Relaxed point defects in Tm2TiO5 (Pnma)

Each is one defect in a periodic cell, named by the atoms that it adds and removes. Nearby atoms may have rearranged, and its site needn't be the most stable one. Unless it was free, the lattice is the bulk crystal's, which may come from another functional.

One interstitial Zr atom (O60Ti12Tm24Zr), relaxed in HSE06:
97
Lattice="10.1788 0 0 0 10.8595 0 0 0 11.119" pbc="T T T"
O 2.289 0.922 0.532
O 1.976 4.738 0.528
O 1.94 7.923 0.529
Tm 3.728 2.704 0.64
Tm 3.744 10.012 0.646
Tm 3.735 6.347 0.652
O 5.024 0.922 1.144
O 4.939 4.538 1.141
O 4.93 8.164 1.139
O 7.763 0.918 1.262
Ti 8.437 2.746 1.314
O 7.658 4.532 1.279
Ti 8.414 6.351 1.348
O 7.648 8.165 1.281
Ti 8.436 9.95 1.314
O 10.147 2.726 1.773
O 10.145 9.972 1.78
O 10.142 6.337 2.135
Tm 1.21 0.916 2.501
O 2.544 2.734 2.538
O 2.541 9.957 2.532
Tm 1.214 4.535 2.588
O 2.576 6.345 2.589
Tm 1.209 8.154 2.585
O 7.607 2.723 3.007
O 7.605 9.973 3.007
Tm 6.323 0.92 3.066
Tm 6.287 4.537 3.072
O 7.534 6.348 3.076
Tm 6.285 8.159 3.075
O 5.075 9.989 3.846
O 5.078 2.71 3.852
O 5.085 6.346 3.889
Ti 3.355 9.979 4.249
O 2.659 0.915 4.258
Ti 3.358 2.713 4.252
O 2.698 4.522 4.311
Ti 3.368 6.346 4.271
O 2.695 8.17 4.31
O 10.137 0.916 4.415
O 10.127 4.486 4.442
O 10.124 8.203 4.442
Tm 8.822 6.345 4.845
Tm 8.82 2.714 4.927
Tm 8.82 9.978 4.925
O 7.373 0.917 5.043
O 7.392 4.492 5.024
O 7.389 8.201 5.024
O 2.813 2.689 6.062
O 2.794 6.345 6.065
O 2.814 10.003 6.061
Tm 1.391 0.916 6.199
Tm 1.394 4.528 6.183
Tm 1.395 8.163 6.183
O 0.042 6.343 6.664
O 7.416 6.346 6.737
O 0.077 2.726 6.765
O 7.539 2.708 6.827
Ti 6.823 4.504 6.807
Ti 6.823 8.189 6.807
O 0.078 9.968 6.762
O 7.539 9.985 6.827
Ti 6.849 0.916 6.855
O 5.107 4.491 7.202
O 5.108 8.2 7.203
O 5.128 0.916 7.264
O 2.62 4.535 8.033
Tm 3.963 6.346 7.983
O 2.621 8.16 8.033
O 2.592 0.911 8.144
Tm 3.891 2.717 8.051
Tm 3.894 9.974 8.053
Tm 8.867 6.346 8.42
O 7.646 4.527 8.514
O 7.645 8.166 8.514
O 7.697 0.916 8.563
Tm 8.982 2.731 8.615
Tm 8.982 9.959 8.616
O 0.047 0.912 9.427
O 0.001 4.713 9.402
O 0.001 7.977 9.395
Ti 1.808 4.575 9.729
Ti 1.808 8.116 9.729
Ti 1.766 0.913 9.838
O 2.711 6.345 9.774
O 2.457 2.741 9.895
O 5.188 2.729 9.948
O 5.321 6.348 9.934
O 2.463 9.947 9.91
O 5.193 9.975 9.948
Tm 6.512 0.922 10.472
Tm 6.5 4.534 10.463
Tm 6.499 8.163 10.462
O 7.945 2.74 10.603
O 8.127 6.347 10.558
O 7.946 9.956 10.604
Zr 0.305 6.352 10.98
